Relaxed surfaces of Nb4GaB (Cmcm)

Miller indices refer to the conventional cell with roughly a = 3.3 Å, b = 35.2 Å, c = 3.2 Å. A slab's termination, or an adsorbate's site, needn't be the most stable one. Unless it was free, the lattice is the bulk crystal's, which may come from another functional.

A (010) slab (2 B, 2 Ga and 8 Nb atoms), relaxed in r2SCAN with the first 6 atoms held:
12
Lattice="3.2951 0 0 0 3.3876 0 0 0 29.7959" pbc="T T F"
Ga 0.824 0 6.263
Nb 2.471 1.694 7.593
Nb 0.824 0 9.146
Ga 2.471 1.694 10.579
Nb 0.824 0 12.043
Nb 2.471 1.694 13.584
Nb 0.824 0 15.341
B 2.471 1.694 16.091
B 0.824 1.694 17.104
Nb 2.471 0 17.894
Nb 0.824 1.694 19.634
Nb 2.471 0 21.025

A (010) slab with H added as an adsorbate (8 B, 8 Ga, 1 H and 32 Nb atoms), relaxed in r2SCAN with the first 24 atoms held:
49
Lattice="0 6.7753 0 -6.5902 -3.3876 0 0 0 29.7959" pbc="T T F"
Ga -5.766 0 6.263
Ga -2.471 0 6.263
Ga -5.766 3.388 6.263
Ga -2.471 3.388 6.263
Nb -4.119 -1.694 7.593
Nb -4.119 1.694 7.593
Nb -0.824 1.694 7.593
Nb -0.824 5.081 7.593
Nb -5.766 0 9.146
Nb -2.471 0 9.146
Nb -5.766 3.388 9.146
Nb -2.471 3.388 9.146
Ga -4.119 -1.694 10.579
Ga -4.119 1.694 10.579
Ga -0.824 1.694 10.579
Ga -0.824 5.081 10.579
Nb -5.766 0 12.043
Nb -2.471 0 12.043
Nb -5.766 3.388 12.043
Nb -2.471 3.388 12.043
Nb -4.119 -1.694 13.584
Nb -4.119 1.694 13.584
Nb -0.824 1.694 13.584
Nb -0.824 5.081 13.584
Nb -5.766 0 15.345
Nb -2.471 0 15.343
Nb -5.766 3.388 15.343
Nb -2.471 3.388 15.343
B -4.118 -1.696 16.094
B -4.118 1.696 16.094
B -0.825 1.692 16.094
B -0.825 5.083 16.094
B -5.766 -1.695 17.102
B -5.766 1.695 17.102
B -2.471 1.694 17.114
B -2.471 5.081 17.114
Nb -4.111 0 17.898
Nb -0.824 0 17.892
Nb -4.118 3.388 17.892
Nb -0.832 3.388 17.898
Nb -5.766 -1.675 19.613
Nb -5.766 1.675 19.613
Nb -2.471 1.694 19.65
Nb -2.471 5.081 19.65
Nb -4.065 0 21.027
Nb -0.877 3.388 21.027
Nb -0.672 0 21.119
Nb -4.27 3.388 21.119
H -5.766 3.388 22.39

A (010) slab with H added as an adsorbate (8 B, 8 Ga, 1 H and 32 Nb atoms), relaxed in r2SCAN with the first 24 atoms held:
49
Lattice="0 6.7753 0 -6.5902 -3.3876 0 0 0 29.7959" pbc="T T F"
Ga -5.766 0 6.263
Ga -2.471 0 6.263
Ga -5.766 3.388 6.263
Ga -2.471 3.388 6.263
Nb -4.119 -1.694 7.593
Nb -4.119 1.694 7.593
Nb -0.824 1.694 7.593
Nb -0.824 5.081 7.593
Nb -5.766 0 9.146
Nb -2.471 0 9.146
Nb -5.766 3.388 9.146
Nb -2.471 3.388 9.146
Ga -4.119 -1.694 10.579
Ga -4.119 1.694 10.579
Ga -0.824 1.694 10.579
Ga -0.824 5.081 10.579
Nb -5.766 0 12.043
Nb -2.471 0 12.043
Nb -5.766 3.388 12.043
Nb -2.471 3.388 12.043
Nb -4.119 -1.694 13.584
Nb -4.119 1.694 13.584
Nb -0.824 1.694 13.584
Nb -0.824 5.081 13.584
Nb -5.766 -0.003 15.341
Nb -2.472 0 15.341
Nb -5.766 3.392 15.345
Nb -2.471 3.388 15.341
B -4.119 -1.695 16.095
B -4.119 1.694 16.089
B -0.824 1.693 16.095
B -0.824 5.082 16.089
B -5.766 -1.687 17.13
B -5.766 1.692 17.092
B -2.474 1.694 17.107
B -2.469 5.082 17.107
Nb -4.12 -0.001 17.885
Nb -0.827 -0.005 17.898
Nb -4.115 3.382 17.898
Nb -0.822 3.387 17.885
Nb -5.766 1.703 19.613
Nb -2.457 1.691 19.633
Nb -2.486 5.079 19.633
Nb -5.766 -1.68 19.667
Nb -4.095 0.11 21.035
Nb -0.848 3.498 21.035
Nb -0.812 -0.038 21.05
Nb -4.131 3.35 21.05
H -5.766 -2.265 21.597

A (010) slab with H added as an adsorbate (8 B, 8 Ga, 1 H and 32 Nb atoms), relaxed in r2SCAN with the first 24 atoms held:
49
Lattice="0 6.7753 0 -6.5902 -3.3876 0 0 0 29.7959" pbc="T T F"
Ga -5.766 0 6.263
Ga -2.471 0 6.263
Ga -5.766 3.388 6.263
Ga -2.471 3.388 6.263
Nb -4.119 -1.694 7.593
Nb -4.119 1.694 7.593
Nb -0.824 1.694 7.593
Nb -0.824 5.081 7.593
Nb -5.766 0 9.146
Nb -2.471 0 9.146
Nb -5.766 3.388 9.146
Nb -2.471 3.388 9.146
Ga -4.119 -1.694 10.579
Ga -4.119 1.694 10.579
Ga -0.824 1.694 10.579
Ga -0.824 5.081 10.579
Nb -5.766 0 12.043
Nb -2.471 0 12.043
Nb -5.766 3.388 12.043
Nb -2.471 3.388 12.043
Nb -4.119 -1.694 13.584
Nb -4.119 1.694 13.584
Nb -0.824 1.694 13.584
Nb -0.824 5.081 13.584
Nb -5.766 0 15.343
Nb -2.471 0 15.341
Nb -5.766 3.387 15.343
Nb -2.471 3.388 15.341
B -4.119 -1.694 16.091
B -4.118 1.694 16.092
B -0.824 1.694 16.091
B -0.824 5.081 16.092
B -5.766 -1.694 17.11
B -5.766 1.694 17.106
B -2.474 1.694 17.108
B -2.469 5.081 17.108
Nb -4.116 0.001 17.891
Nb -0.827 -0.001 17.891
Nb -4.116 3.386 17.891
Nb -0.827 3.389 17.891
Nb -5.766 -1.694 19.633
Nb -5.766 1.694 19.643
Nb -2.467 1.694 19.637
Nb -2.476 5.081 19.637
Nb -4.125 -0.011 21.039
Nb -0.818 0.011 21.039
Nb -4.125 3.398 21.039
Nb -0.818 3.377 21.039
H -5.766 -1.694 21.631

A (010) slab with OH added as an adsorbate (8 B, 8 Ga, 1 H, 32 Nb and 1 O atoms), relaxed in r2SCAN with the first 24 atoms held:
50
Lattice="0 6.7753 0 -6.5902 -3.3876 0 0 0 29.7959" pbc="T T F"
Ga -5.766 0 6.263
Ga -2.471 0 6.263
Ga -5.766 3.388 6.263
Ga -2.471 3.388 6.263
Nb -4.119 -1.694 7.593
Nb -4.119 1.694 7.593
Nb -0.824 1.694 7.593
Nb -0.824 5.081 7.593
Nb -5.766 0 9.146
Nb -2.471 0 9.146
Nb -5.766 3.388 9.146
Nb -2.471 3.388 9.146
Ga -4.119 -1.694 10.579
Ga -4.119 1.694 10.579
Ga -0.824 1.694 10.579
Ga -0.824 5.081 10.579
Nb -5.766 0 12.043
Nb -2.471 0 12.043
Nb -5.766 3.388 12.043
Nb -2.471 3.388 12.043
Nb -4.119 -1.694 13.584
Nb -4.119 1.694 13.584
Nb -0.824 1.694 13.584
Nb -0.824 5.081 13.584
Nb -5.766 0 15.343
Nb -2.471 0 15.34
Nb -5.766 3.387 15.342
Nb -2.471 3.387 15.34
B -4.117 -1.697 16.092
B -4.117 1.696 16.093
B -0.825 1.691 16.092
B -0.825 5.084 16.093
B -5.766 -1.695 17.102
B -5.766 1.694 17.104
B -2.471 1.693 17.114
B -2.472 5.081 17.114
Nb -4.107 -0.001 17.892
Nb -0.823 -0.002 17.888
Nb -4.119 3.386 17.888
Nb -0.836 3.387 17.892
Nb -5.766 -1.686 19.609
Nb -5.766 1.678 19.61
Nb -2.475 1.699 19.657
Nb -2.468 5.086 19.657
Nb -4.081 -0.003 21.002
Nb -0.862 3.385 21.002
Nb -0.661 0.012 21.174
Nb -4.282 3.4 21.174
O -5.766 3.409 22.737
H -5.766 2.617 23.287

A (010) slab with OH added as an adsorbate (8 B, 8 Ga, 1 H, 32 Nb and 1 O atoms), relaxed in r2SCAN with the first 24 atoms held:
50
Lattice="0 6.7753 0 -6.5902 -3.3876 0 0 0 29.7959" pbc="T T F"
Ga -5.766 0 6.263
Ga -2.471 0 6.263
Ga -5.766 3.388 6.263
Ga -2.471 3.388 6.263
Nb -4.119 -1.694 7.593
Nb -4.119 1.694 7.593
Nb -0.824 1.694 7.593
Nb -0.824 5.081 7.593
Nb -5.766 0 9.146
Nb -2.471 0 9.146
Nb -5.766 3.388 9.146
Nb -2.471 3.388 9.146
Ga -4.119 -1.694 10.579
Ga -4.119 1.694 10.579
Ga -0.824 1.694 10.579
Ga -0.824 5.081 10.579
Nb -5.766 0 12.043
Nb -2.471 0 12.043
Nb -5.766 3.388 12.043
Nb -2.471 3.388 12.043
Nb -4.119 -1.694 13.584
Nb -4.119 1.694 13.584
Nb -0.824 1.694 13.584
Nb -0.824 5.081 13.584
Nb -5.766 0 15.34
Nb -2.468 0 15.343
Nb -5.768 3.387 15.342
Nb -2.471 3.388 15.34
B -4.119 -1.694 16.093
B -4.119 1.694 16.092
B -0.824 1.694 16.092
B -0.823 5.081 16.093
B -5.765 -1.693 17.106
B -5.765 1.693 17.106
B -2.472 1.695 17.106
B -2.472 5.08 17.108
Nb -4.117 0.001 17.89
Nb -0.823 0.001 17.879
Nb -4.12 3.389 17.891
Nb -0.824 3.386 17.895
Nb -5.772 -1.697 19.637
Nb -5.776 1.69 19.637
Nb -2.469 1.693 19.636
Nb -2.463 5.083 19.644
Nb -4.135 0 20.977
Nb -4.118 3.381 20.983
Nb -0.827 3.369 21.035
Nb -0.833 -0.01 21.307
O -0.859 -0.052 23.23
H -1.273 -0.529 23.949
